Relaxed structures from a DFT study of the etch step (*Si)3Si• + CF3I(g) → (*Si)3SiI + CF3(g) (the dangling bond taking I from CF3I) on Si(111), with one F on each top Si atom

They can include metastable forms and reference structures, such as a clean host or a free molecule. Learned potentials proposed many of the starting structures, and made any amorphous part.

A slab (CF11H9ISi54, net moment 1 μB), relaxed in r2SCAN+rVV10 with the first 27 atoms held:
76
Lattice="11.531 0 0 -5.7655 9.9861 0 0 0 27.5" pbc="T T F"
H 1.922 1.11 6
H 5.765 1.11 6
H 9.609 1.11 6
H 0 4.438 6
H 3.844 4.438 6
H 7.687 4.438 6
H -1.922 7.767 6
H 1.922 7.767 6
H 5.766 7.767 6
Si 1.922 1.11 7.495
Si 5.765 1.11 7.495
Si 9.609 1.11 7.495
Si 0 4.438 7.495
Si 3.844 4.438 7.495
Si 7.687 4.438 7.495
Si -1.922 7.767 7.495
Si 1.922 7.767 7.495
Si 5.766 7.767 7.495
Si 0 0 8.28
Si 3.844 0 8.28
Si 7.687 0 8.28
Si -1.922 3.329 8.28
Si 1.922 3.329 8.28
Si 5.766 3.329 8.28
Si -3.844 6.657 8.28
Si 0 6.657 8.28
Si 3.844 6.657 8.28
Si -0.001 0.001 10.626
Si 7.687 0 10.629
Si -1.922 3.329 10.63
Si 1.924 3.33 10.63
Si 5.765 3.329 10.629
Si -3.842 6.657 10.626
Si 0 6.657 10.628
Si 3.843 6.656 10.63
Si -1.92 9.985 10.626
Si 0.002 2.219 11.412
Si 3.845 2.214 11.414
Si 7.687 2.219 11.416
Si -1.921 5.548 11.415
Si 1.92 5.549 11.421
Si 5.77 5.55 11.413
Si -3.844 8.877 11.405
Si 0 8.875 11.415
Si 3.845 8.875 11.413
Si 0.001 2.218 13.767
Si 3.845 2.218 13.77
Si 7.686 2.218 13.773
Si -1.923 5.549 13.772
Si 1.924 5.547 13.781
Si 5.765 5.548 13.768
Si -3.847 8.878 13.756
Si -0.001 8.874 13.772
Si 3.846 8.877 13.769
Si 1.922 1.108 14.528
Si 5.766 1.107 14.533
Si 9.611 1.11 14.528
Si -0.001 4.434 14.531
Si 3.849 4.435 14.523
Si 7.686 4.437 14.531
Si -1.93 7.771 14.523
Si 1.927 7.769 14.532
Si 5.767 7.767 14.528
F 1.915 1.09 16.131
F 5.773 1.092 16.136
F 9.616 1.112 16.131
F -0.018 4.413 16.136
F 7.696 4.435 16.134
F -1.959 7.787 16.125
F 1.937 7.794 16.137
F 5.781 7.783 16.131
I 3.887 4.419 16.97
F -0.109 6.752 17.988
C 0.966 6.101 18.393
F 0.639 5.011 19.063
F 1.753 6.881 19.111

A slab (CF11H9ISi54, net moment 1 μB), relaxed in r2SCAN+rVV10 with the first 27 atoms held:
76
Lattice="11.531 0 0 -5.7655 9.9861 0 0 0 27.5" pbc="T T F"
H 1.922 1.11 6
H 5.765 1.11 6
H 9.609 1.11 6
H 0 4.438 6
H 3.844 4.438 6
H 7.687 4.438 6
H -1.922 7.767 6
H 1.922 7.767 6
H 5.766 7.767 6
Si 1.922 1.11 7.495
Si 5.765 1.11 7.495
Si 9.609 1.11 7.495
Si 0 4.438 7.495
Si 3.844 4.438 7.495
Si 7.687 4.438 7.495
Si -1.922 7.767 7.495
Si 1.922 7.767 7.495
Si 5.766 7.767 7.495
Si 0 0 8.28
Si 3.844 0 8.28
Si 7.687 0 8.28
Si -1.922 3.329 8.28
Si 1.922 3.329 8.28
Si 5.766 3.329 8.28
Si -3.844 6.657 8.28
Si 0 6.657 8.28
Si 3.844 6.657 8.28
Si 0 0 10.629
Si 3.844 0 10.627
Si 7.689 0 10.629
Si -1.921 3.328 10.629
Si 1.923 3.329 10.63
Si 5.765 3.329 10.629
Si -3.842 6.658 10.626
Si 0 6.658 10.626
Si 3.844 6.656 10.629
Si 0.002 2.219 11.416
Si 3.845 2.216 11.416
Si 7.687 2.219 11.416
Si -1.921 5.548 11.411
Si 1.919 5.55 11.414
Si 5.771 5.55 11.414
Si -3.842 8.876 11.411
Si 0.001 8.876 11.411
Si 3.845 8.875 11.417
Si 0.001 2.219 13.773
Si 3.844 2.219 13.773
Si 7.687 2.219 13.773
Si -1.922 5.547 13.765
Si 1.923 5.546 13.77
Si 5.764 5.546 13.769
Si -3.844 8.875 13.766
Si 0.001 8.876 13.765
Si 3.844 8.875 13.774
Si 1.923 1.108 14.531
Si 5.767 1.107 14.531
Si 9.61 1.109 14.53
Si 0.001 4.438 14.531
Si 3.845 4.438 14.52
Si 7.688 4.438 14.531
Si -1.921 7.766 14.523
Si 1.922 7.766 14.531
Si 5.767 7.765 14.532
F 1.917 1.095 16.135
F 5.774 1.092 16.135
F 9.611 1.109 16.133
F -0.013 4.44 16.134
F 7.704 4.441 16.134
F -1.919 7.766 16.126
F 1.911 7.779 16.135
F 5.779 7.778 16.136
I 3.857 4.488 16.977
F 4.997 6.9 19.685
C 4.191 5.887 19.923
F 2.992 6.296 20.285
F 4.707 5.058 20.81

A slab (CF11H9ISi54, net moment 1 μB), relaxed in r2SCAN+rVV10 with the first 27 atoms held:
76
Lattice="11.531 0 0 -5.7655 9.9861 0 0 0 27.5" pbc="T T F"
H 1.922 1.11 6
H 5.765 1.11 6
H 9.609 1.11 6
H 0 4.438 6
H 3.844 4.438 6
H 7.687 4.438 6
H -1.922 7.767 6
H 1.922 7.767 6
H 5.766 7.767 6
Si 1.922 1.11 7.495
Si 5.765 1.11 7.495
Si 9.609 1.11 7.495
Si 0 4.438 7.495
Si 3.844 4.438 7.495
Si 7.687 4.438 7.495
Si -1.922 7.767 7.495
Si 1.922 7.767 7.495
Si 5.766 7.767 7.495
Si 0 0 8.28
Si 3.844 0 8.28
Si 7.687 0 8.28
Si -1.922 3.329 8.28
Si 1.922 3.329 8.28
Si 5.766 3.329 8.28
Si -3.844 6.657 8.28
Si 0 6.657 8.28
Si 3.844 6.657 8.28
Si 3.845 0 10.627
Si -1.92 3.328 10.626
Si 1.927 3.331 10.633
Si 5.762 3.332 10.633
Si -3.846 6.66 10.624
Si 0.002 6.659 10.624
Si 3.844 6.651 10.634
Si -5.765 9.985 10.628
Si 1.923 9.983 10.628
Si 0.004 2.218 11.41
Si 3.847 2.214 11.424
Si 7.687 2.218 11.403
Si 1.915 5.55 11.424
Si -1.922 5.551 11.398
Si 5.773 5.551 11.428
Si -3.841 8.877 11.412
Si 0 8.875 11.415
Si 3.845 8.872 11.411
Si -1.92 5.552 13.748
Si 0.001 2.216 13.764
Si 3.847 2.233 13.782
Si 7.69 2.213 13.755
Si 1.928 5.538 13.783
Si 5.759 5.541 13.789
Si -3.843 8.88 13.769
Si 0.003 8.876 13.773
Si 3.844 8.872 13.767
Si 1.927 1.115 14.529
Si 5.769 1.113 14.526
Si 9.611 1.106 14.52
Si -0.008 4.435 14.519
Si 3.845 4.44 14.515
Si 7.699 4.432 14.508
Si -1.921 7.766 14.521
Si 1.925 7.759 14.53
Si 5.768 7.767 14.531
F 1.921 1.12 16.135
F 5.793 1.121 16.133
F 9.603 1.113 16.125
F -0.06 4.424 16.123
F 7.749 4.399 16.121
F -1.924 7.75 16.126
F 1.939 7.764 16.137
F 5.763 7.795 16.136
F 2.235 4.925 17.534
I 5.104 4.502 17.804
C 3.145 5.162 18.474
F 3.17 6.461 18.729
F 2.801 4.51 19.575

A slab (CF11H9ISi54, net moment 1 μB), relaxed in r2SCAN+rVV10 with the first 27 atoms held:
76
Lattice="11.531 0 0 -5.7655 9.9861 0 0 0 27.5" pbc="T T F"
H 1.922 1.11 6
H 5.765 1.11 6
H 9.609 1.11 6
H 0 4.438 6
H 3.844 4.438 6
H 7.687 4.438 6
H -1.922 7.767 6
H 1.922 7.767 6
H 5.766 7.767 6
Si 1.922 1.11 7.495
Si 5.765 1.11 7.495
Si 9.609 1.11 7.495
Si 0 4.438 7.495
Si 3.844 4.438 7.495
Si 7.687 4.438 7.495
Si -1.922 7.767 7.495
Si 1.922 7.767 7.495
Si 5.766 7.767 7.495
Si 0 0 8.28
Si 3.844 0 8.28
Si 7.687 0 8.28
Si -1.922 3.329 8.28
Si 1.922 3.329 8.28
Si 5.766 3.329 8.28
Si -3.844 6.657 8.28
Si 0 6.657 8.28
Si 3.844 6.657 8.28
Si -0.001 0.001 10.626
Si 7.687 0 10.629
Si -1.922 3.329 10.629
Si 1.924 3.33 10.63
Si 5.765 3.329 10.629
Si -3.842 6.657 10.626
Si 0.001 6.657 10.628
Si 3.844 6.655 10.63
Si -1.921 9.985 10.626
Si 0.002 2.219 11.412
Si 3.845 2.214 11.415
Si 7.687 2.219 11.417
Si -1.92 5.548 11.414
Si 1.92 5.549 11.423
Si 5.771 5.549 11.415
Si -3.844 8.877 11.405
Si 0 8.875 11.414
Si 3.845 8.875 11.412
Si 0.001 2.217 13.766
Si 3.845 2.219 13.77
Si 7.687 2.219 13.774
Si -1.921 5.55 13.771
Si 1.924 5.547 13.783
Si 5.766 5.547 13.77
Si -3.847 8.879 13.755
Si -0.001 8.875 13.77
Si 3.846 8.877 13.766
Si 1.922 1.108 14.528
Si 5.767 1.108 14.533
Si 9.611 1.108 14.527
Si -0.001 4.432 14.53
Si 3.85 4.435 14.526
Si 7.689 4.438 14.533
Si -1.93 7.772 14.522
Si 1.926 7.771 14.53
Si 5.767 7.767 14.528
F 1.914 1.09 16.131
F 5.774 1.091 16.136
F 9.615 1.106 16.13
F -0.019 4.407 16.135
F 7.708 4.44 16.136
F -1.96 7.79 16.124
F 1.937 7.801 16.135
F 5.778 7.783 16.131
I 3.89 4.411 16.974
F -0.125 6.716 17.965
C 0.974 6.097 18.354
F 0.689 5.007 19.042
F 1.755 6.905 19.047

A slab (F8H9ISi54), relaxed in r2SCAN+rVV10 with the first 27 atoms held:
72
Lattice="11.531 0 0 -5.7655 9.9861 0 0 0 27.5" pbc="T T F"
H 1.922 1.11 6
H 5.765 1.11 6
H 9.609 1.11 6
H 0 4.438 6
H 3.844 4.438 6
H 7.687 4.438 6
H -1.922 7.767 6
H 1.922 7.767 6
H 5.766 7.767 6
Si 1.922 1.11 7.495
Si 5.765 1.11 7.495
Si 9.609 1.11 7.495
Si 0 4.438 7.495
Si 3.844 4.438 7.495
Si 7.687 4.438 7.495
Si -1.922 7.767 7.495
Si 1.922 7.767 7.495
Si 5.766 7.767 7.495
Si 0 0 8.28
Si 3.844 0 8.28
Si 7.687 0 8.28
Si -1.922 3.329 8.28
Si 1.922 3.329 8.28
Si 5.766 3.329 8.28
Si -3.844 6.657 8.28
Si 0 6.657 8.28
Si 3.844 6.657 8.28
Si -0.001 0 10.629
Si 3.844 -0.001 10.626
Si 7.689 0 10.629
Si -1.922 3.328 10.629
Si 1.924 3.329 10.629
Si 5.765 3.329 10.629
Si -3.843 6.657 10.626
Si 0 6.657 10.626
Si 3.844 6.656 10.63
Si 0.002 2.22 11.415
Si 3.845 2.215 11.416
Si 7.687 2.219 11.416
Si -1.921 5.547 11.411
Si 1.92 5.549 11.415
Si 5.77 5.549 11.415
Si -3.843 8.876 11.41
Si 0.001 8.876 11.41
Si 3.845 8.875 11.418
Si 0 2.219 13.771
Si 3.845 2.221 13.773
Si 7.687 2.22 13.772
Si -1.922 5.548 13.765
Si 1.923 5.547 13.771
Si 5.765 5.546 13.772
Si -3.843 8.876 13.763
Si 0 8.877 13.763
Si 3.844 8.876 13.777
Si 1.922 1.109 14.529
Si 5.767 1.109 14.531
Si 9.61 1.111 14.531
Si 0.001 4.438 14.53
Si 3.844 4.438 14.525
Si 7.689 4.438 14.531
Si -1.921 7.767 14.522
Si 1.92 7.766 14.53
Si 5.768 7.766 14.531
F 1.914 1.091 16.132
F 5.775 1.089 16.134
F 9.612 1.116 16.134
F -0.015 4.438 16.134
F 7.706 4.44 16.135
F -1.921 7.769 16.126
F 1.905 7.777 16.134
F 5.785 7.778 16.134
I 3.845 4.438 16.972
